Relaxed structures: P63/mmc La(0001) on P63/mmc AlTi4N3(0001)

12 cells of La(0001) on 19 of AlTi4N3(0001), with [1-100] along [7-810]; the film is strained by −0.1% and −0.1% in the plane and +0.2% along its normal. The learned potential PET-MAD placed the film on the substrate, for up to three pairs of terminations. DFT then relaxed up to 6 Å on each side of the interface, with the rest of the substrate held and the rest of the film rigid, and the same atoms of each slab alone.

The interface (Al19La48N57Ti76), relaxed in r2SCAN+rVV10:
200
Lattice="-1.4892 -12.8972 0 10.4247 -7.7383 0 0 0 34.56" pbc="T T F"
Al 5.953 -17.201 6.892
Al 8.931 -17.201 6.892
Al 1.485 -14.622 6.892
Al 4.464 -14.621 6.892
Al 7.442 -14.621 6.892
Al -0.004 -12.042 6.892
Al 2.975 -12.042 6.892
Al 5.953 -12.042 6.892
Al 8.931 -12.042 6.892
Al 1.485 -9.463 6.892
Al 4.464 -9.463 6.892
Al 7.442 -9.463 6.892
Al -0.004 -6.883 6.892
Al 2.974 -6.883 6.892
Al 5.953 -6.883 6.892
Al 8.931 -6.883 6.892
Al 1.485 -4.304 6.892
Al 4.464 -4.304 6.892
Al -0.004 -1.724 6.892
Ti 7.442 -18.058 9.113
Ti 2.974 -15.478 9.113
Ti 5.953 -15.478 9.113
Ti 8.931 -15.478 9.113
Ti 1.485 -12.899 9.113
Ti 4.463 -12.899 9.113
Ti 7.442 -12.899 9.113
Ti -0.004 -10.319 9.113
Ti 2.974 -10.319 9.113
Ti 5.953 -10.319 9.113
Ti 8.931 -10.319 9.113
Ti 1.485 -7.74 9.113
Ti 4.463 -7.74 9.113
Ti 7.442 -7.74 9.113
Ti 10.42 -7.74 9.113
Ti -0.004 -5.16 9.113
Ti 2.974 -5.16 9.113
Ti 5.953 -5.16 9.113
Ti 1.485 -2.581 9.113
N 8.932 -18.917 10.266
N 4.464 -16.337 10.266
N 7.443 -16.337 10.266
N -0.004 -13.758 10.266
N 2.975 -13.758 10.266
N 5.953 -13.758 10.266
N 8.932 -13.758 10.266
N 1.486 -11.178 10.266
N 4.464 -11.178 10.266
N 7.443 -11.178 10.266
N -0.004 -8.599 10.266
N 2.975 -8.599 10.266
N 5.953 -8.599 10.266
N 8.932 -8.599 10.266
N 1.486 -6.019 10.266
N 4.464 -6.019 10.266
N 7.443 -6.019 10.266
N -0.004 -3.44 10.266
N 2.975 -3.44 10.266
Ti 5.95 -17.197 11.462
Ti 8.929 -17.197 11.462
Ti 1.482 -14.618 11.462
Ti 4.461 -14.618 11.462
Ti 7.439 -14.618 11.462
Ti -0.007 -12.038 11.462
Ti 2.972 -12.038 11.462
Ti 5.95 -12.038 11.462
Ti 8.929 -12.038 11.462
Ti 1.482 -9.459 11.462
Ti 4.461 -9.459 11.462
Ti 7.439 -9.459 11.462
Ti -0.007 -6.88 11.462
Ti 2.972 -6.88 11.462
Ti 5.95 -6.88 11.462
Ti 8.929 -6.88 11.462
Ti 1.482 -4.3 11.462
Ti 4.461 -4.3 11.462
Ti -0.007 -1.721 11.462
N 7.438 -18.056 12.696
N 2.97 -15.477 12.706
N 5.946 -15.476 12.705
N 8.928 -15.475 12.705
N 1.486 -12.895 12.705
N 4.461 -12.897 12.711
N 7.438 -12.899 12.71
N -0.003 -10.316 12.703
N 2.975 -10.319 12.711
N 5.95 -10.324 12.71
N 8.929 -10.324 12.705
N 1.484 -7.739 12.711
N 4.46 -7.745 12.708
N 7.437 -7.745 12.7
N 10.421 -7.741 12.698
N -0.007 -5.162 12.71
N 2.97 -5.163 12.71
N 5.945 -5.162 12.702
N 1.485 -2.583 12.706
Ti 8.932 -18.915 13.946
Ti 7.436 -6.024 13.946
Ti 4.455 -16.341 13.965
Ti 7.435 -16.336 13.956
Ti -0.002 -13.757 13.959
Ti 2.97 -13.758 13.974
Ti 5.947 -13.76 13.973
Ti 8.928 -13.761 13.973
Ti 1.483 -11.175 13.97
Ti 4.462 -11.181 13.979
Ti 7.442 -11.184 13.975
Ti -0.008 -8.594 13.969
Ti 2.971 -8.6 13.977
Ti 5.95 -8.606 13.967
Ti 8.931 -8.605 13.953
Ti 1.481 -6.021 13.975
Ti 4.457 -6.025 13.967
Ti -0.005 -3.445 13.968
Ti 2.971 -3.441 13.97
N 8.928 -6.883 15.147
N 5.941 -17.201 15.158
N 8.919 -17.194 15.161
N 1.482 -14.613 15.179
N 4.453 -14.618 15.187
N 7.428 -14.621 15.178
N -0.004 -12.032 15.164
N 2.971 -12.037 15.196
N 5.948 -12.042 15.196
N 8.93 -12.039 15.181
N 1.479 -9.457 15.18
N 4.464 -9.465 15.192
N 7.446 -9.465 15.173
N -0.011 -6.88 15.18
N 2.97 -6.881 15.181
N 5.95 -6.891 15.165
N 1.482 -4.302 15.171
N 4.456 -4.308 15.172
N -0.002 -1.72 15.164
Ti 8.928 -20.617 16.263
Ti 7.422 -18.071 16.251
Ti 2.962 -15.492 16.309
Ti 5.93 -15.5 16.301
Ti 8.897 -15.488 16.301
Ti 1.469 -12.886 16.313
Ti 4.457 -12.905 16.343
Ti 7.437 -12.907 16.32
Ti -0.036 -10.314 16.29
Ti 2.964 -10.314 16.331
Ti 5.968 -10.318 16.33
Ti 8.945 -10.306 16.307
Ti 4.474 -7.751 16.314
Ti 1.468 -7.744 16.318
Ti 7.46 -7.742 16.275
Ti -0.015 -5.159 16.317
Ti 2.97 -5.168 16.32
Ti 5.958 -5.191 16.282
Ti 1.479 -2.565 16.297
La 7.646 -17.764 19.228
La 6.218 -14.334 19.199
La 2.539 -13.981 19.174
La 8.309 -11.326 19.202
La 4.667 -10.888 19.216
La 1 -10.394 19.184
La 6.804 -7.963 19.219
La 3.12 -7.501 19.189
La -0.536 -7.037 19.212
La 5.365 -4.54 19.176
La 1.519 -3.972 19.159
La 0.152 -0.496 19.213
La 8.41 -19.466 22.004
La 6.886 -15.968 22.049
La 9.176 -12.982 22.044
La 1.698 -12.115 22.033
La 7.722 -9.571 22.023
La 3.949 -9.139 22.009
La 0.206 -8.691 21.98
La 6.202 -6.125 21.999
La 2.491 -5.673 21.992
La 1.017 -2.272 22.05
La 3.183 -15.567 22.121
La 5.43 -12.562 22.055
La 8.804 -17.284 25.086
La 5.081 -16.855 25.086
La 7.314 -13.845 25.086
La 3.591 -13.415 25.086
La -0.132 -12.985 25.086
La 9.548 -10.836 25.086
La 5.825 -10.406 25.086
La 2.102 -9.976 25.086
La 8.059 -7.396 25.086
La 4.336 -6.967 25.086
La 0.613 -6.537 25.086
La 2.847 -3.527 25.086
La 6.826 -18.128 27.851
La 9.06 -15.118 27.851
La 5.337 -14.688 27.851
La 1.614 -14.259 27.851
La 7.571 -11.679 27.851
La 3.848 -11.249 27.851
La 0.125 -10.819 27.851
La 9.805 -8.67 27.851
La 6.082 -8.24 27.851
La 2.359 -7.81 27.851
La 4.592 -4.801 27.851
La 0.869 -4.371 27.851

The strained slab of P63/mmc La(0001) alone (La48), relaxed in r2SCAN+rVV10:
48
Lattice="-1.4892 -12.8972 0 10.4247 -7.7383 0 0 0 22.4" pbc="T T F"
La 9.028 -17.603 6.903
La 5.37 -17.188 6.889
La 7.57 -14.14 6.886
La 3.85 -13.665 6.904
La 0.134 -13.277 6.895
La 9.835 -11.166 6.896
La 6.054 -10.721 6.905
La 2.392 -10.304 6.892
La 8.312 -7.65 6.91
La 4.593 -7.251 6.887
La 0.867 -6.79 6.904
La 3.07 -3.845 6.897
La 3.648 -15.834 9.685
La 8.118 -9.815 9.697
La 0.671 -8.955 9.69
La 8.864 -19.693 9.765
La 7.376 -16.25 9.76
La 9.592 -13.253 9.76
La 5.887 -12.818 9.766
La 2.15 -12.391 9.766
La 4.399 -9.371 9.757
La 6.615 -6.372 9.765
La 2.906 -5.937 9.764
La 1.423 -2.497 9.759
La 9.061 -17.57 12.824
La 5.338 -17.14 12.824
La 7.572 -14.131 12.824
La 3.849 -13.701 12.824
La 0.126 -13.271 12.824
La 9.805 -11.122 12.824
La 6.082 -10.692 12.824
La 2.359 -10.262 12.824
La 8.316 -7.682 12.824
La 4.593 -7.253 12.824
La 0.87 -6.823 12.824
La 3.104 -3.813 12.824
La 7.084 -18.414 15.589
La 9.317 -15.404 15.589
La 5.594 -14.974 15.589
La 1.871 -14.545 15.589
La 7.828 -11.965 15.589
La 4.105 -11.535 15.589
La 0.382 -11.105 15.589
La 10.062 -8.956 15.589
La 6.339 -8.526 15.589
La 2.616 -8.096 15.589
La 4.85 -5.087 15.589
La 1.127 -4.657 15.589

The interface (Al19La48N57Ti76), relaxed in r2SCAN+rVV10:
200
Lattice="-1.4892 -12.8972 0 10.4247 -7.7383 0 0 0 34.56" pbc="T T F"
Ti 7.448 -18.062 6.909
Ti 2.98 -15.483 6.909
Ti 5.959 -15.483 6.909
Ti 8.937 -15.483 6.909
Ti 1.491 -12.903 6.909
Ti 4.47 -12.903 6.909
Ti 7.448 -12.903 6.909
Ti 0.002 -10.324 6.909
Ti 2.98 -10.324 6.909
Ti 5.959 -10.324 6.909
Ti 8.937 -10.324 6.909
Ti 1.491 -7.744 6.909
Ti 4.47 -7.744 6.909
Ti 7.448 -7.744 6.909
Ti 0.002 -5.165 6.909
Ti 2.98 -5.165 6.909
Ti 5.959 -5.165 6.909
Ti 1.491 -2.586 6.909
Ti 0.002 -0.006 6.909
N 5.958 -17.197 8.043
N 8.937 -17.197 8.043
N 1.49 -14.617 8.043
N 4.469 -14.617 8.043
N 7.448 -14.617 8.043
N 0.001 -12.038 8.043
N 2.98 -12.038 8.043
N 5.958 -12.038 8.043
N 8.937 -12.038 8.043
N 1.49 -9.459 8.043
N 4.469 -9.459 8.043
N 7.447 -9.459 8.043
N 0.001 -6.879 8.043
N 2.98 -6.879 8.043
N 5.958 -6.879 8.043
N 8.937 -6.879 8.043
N 1.49 -4.3 8.043
N 4.469 -4.3 8.043
N 0.001 -1.72 8.043
Ti 8.936 -18.917 9.274
Ti 4.468 -16.337 9.274
Ti 7.447 -16.337 9.274
Ti 0.001 -13.758 9.274
Ti 2.979 -13.758 9.274
Ti 5.957 -13.758 9.274
Ti 8.936 -13.758 9.274
Ti 1.49 -11.179 9.274
Ti 4.468 -11.178 9.274
Ti 7.447 -11.178 9.274
Ti 0 -8.599 9.274
Ti 2.979 -8.599 9.274
Ti 5.957 -8.599 9.274
Ti 8.936 -8.599 9.274
Ti 1.49 -6.02 9.274
Ti 4.468 -6.02 9.274
Ti 7.447 -6.02 9.274
Ti 0.001 -3.44 9.274
Ti 2.979 -3.44 9.274
N 7.45 -18.057 10.512
N 2.983 -15.478 10.512
N 5.961 -15.478 10.512
N 8.94 -15.478 10.512
N -1.485 -12.898 10.512
N 1.494 -12.898 10.512
N 4.472 -12.898 10.512
N 7.45 -12.898 10.512
N 0.004 -10.319 10.512
N 2.983 -10.319 10.512
N 5.961 -10.319 10.512
N 8.94 -10.319 10.512
N 1.494 -7.739 10.512
N 4.472 -7.739 10.512
N 7.45 -7.739 10.512
N 0.004 -5.16 10.512
N 2.983 -5.16 10.512
N 5.961 -5.16 10.512
N 1.493 -2.581 10.512
Ti 8.933 -17.195 11.72
Ti 0.007 -12.049 11.732
Ti 1.504 -9.454 11.727
Ti 0.003 -6.865 11.741
Ti 5.949 -17.197 11.754
Ti 1.497 -14.625 11.769
Ti 4.47 -14.616 11.778
Ti 7.439 -14.609 11.761
Ti 2.995 -12.038 11.757
Ti 5.964 -12.031 11.794
Ti 8.931 -12.032 11.787
Ti 4.484 -9.452 11.779
Ti 7.451 -9.465 11.796
Ti 2.991 -6.869 11.762
Ti 5.962 -6.883 11.777
Ti 8.934 -6.891 11.752
Ti 1.495 -4.295 11.774
Ti 4.471 -4.296 11.779
Ti 0.003 -1.729 11.778
N 8.939 -18.936 12.912
N 7.434 -16.344 12.934
N 1.516 -11.174 12.918
N -0.001 -8.589 12.899
N 4.463 -16.339 12.984
N 0.016 -13.769 12.963
N 2.99 -13.761 12.977
N 5.95 -13.759 12.999
N 8.921 -13.751 12.966
N 4.48 -11.168 12.994
N 7.448 -11.18 13.031
N 2.992 -8.579 12.956
N 5.967 -8.593 13.013
N 8.948 -8.614 12.993
N 1.492 -6.003 12.959
N 4.472 -6.011 12.988
N 7.444 -6.034 12.96
N 0.006 -3.446 13.001
N 2.989 -3.442 12.993
Ti 7.458 -18.074 14.04
Ti 8.927 -15.492 14.042
Ti 0.009 -10.315 13.984
Ti 1.474 -7.729 14.043
Ti 2.981 -15.475 14.146
Ti 5.953 -15.498 14.121
Ti -1.459 -12.896 14.099
Ti 1.502 -12.876 14.072
Ti 2.974 -10.289 14.095
Ti -0.008 -5.184 14.126
Ti 2.977 -5.158 14.136
Ti 5.973 -5.157 14.12
Ti 1.511 -2.583 14.143
Ti 4.451 -12.887 14.155
Ti 7.435 -12.919 14.178
Ti 5.954 -10.303 14.198
Ti 8.956 -10.329 14.194
Ti 4.465 -7.713 14.154
Ti 7.478 -7.731 14.155
Al 8.988 -17.282 16.072
Al 0.094 -11.862 16.221
Al 1.347 -9.397 16.15
Al -0.157 -7.031 16.294
Al 6.132 -17.393 16.361
Al 7.46 -14.839 16.358
Al 4.554 -14.582 16.403
Al 1.554 -14.388 16.392
Al 2.945 -11.808 16.354
Al 2.731 -6.901 16.393
Al 6.033 -6.916 16.383
Al 9.168 -6.893 16.379
Al 4.518 -4.394 16.41
Al 1.321 -4.325 16.378
Al 0.14 -1.672 16.403
Al 8.879 -12.179 16.492
Al 5.883 -12.023 16.485
Al 7.523 -9.416 16.503
Al 4.36 -9.321 16.454
La 8.641 -17.003 19
La 2.739 -3.294 19.045
La 4.905 -16.393 19.116
La 3.47 -13.096 19.139
La -0.28 -12.858 19.087
La 2.131 -9.469 19.066
La 4.359 -6.679 19.129
La 7.227 -13.466 19.177
La 9.342 -10.368 19.199
La 5.781 -10.205 19.232
La 7.757 -7 19.191
La 0.498 -5.997 19.155
La 3.172 -15.159 22.023
La 1.748 -11.684 22.048
La 8.491 -19.178 22.08
La 7.008 -15.722 22.063
La 9.208 -12.535 22.146
La 5.494 -12.322 22.137
La 4.031 -8.831 22.123
La 0.226 -8.264 22.098
La 6.213 -5.593 22.118
La 2.616 -5.438 22.052
La 1.148 -1.961 22.108
La 7.682 -9.076 22.181
La 6.659 -17.758 25.202
La 8.893 -14.748 25.202
La 5.17 -14.319 25.202
La 1.447 -13.889 25.202
La 7.403 -11.309 25.202
La 3.68 -10.879 25.202
La -0.043 -10.449 25.202
La 9.637 -8.3 25.202
La 5.914 -7.87 25.202
La 2.191 -7.44 25.202
La 4.425 -4.431 25.202
La 0.702 -4.001 25.202
La 8.405 -19.031 27.967
La 6.915 -15.592 27.967
La 3.192 -15.162 27.967
La 9.149 -12.582 27.967
La 5.426 -12.153 27.967
La 1.703 -11.723 27.967
La 7.66 -9.143 27.967
La 3.937 -8.713 27.967
La 0.214 -8.283 27.967
La 6.171 -5.704 27.967
La 2.448 -5.274 27.967
La 0.958 -1.835 27.967
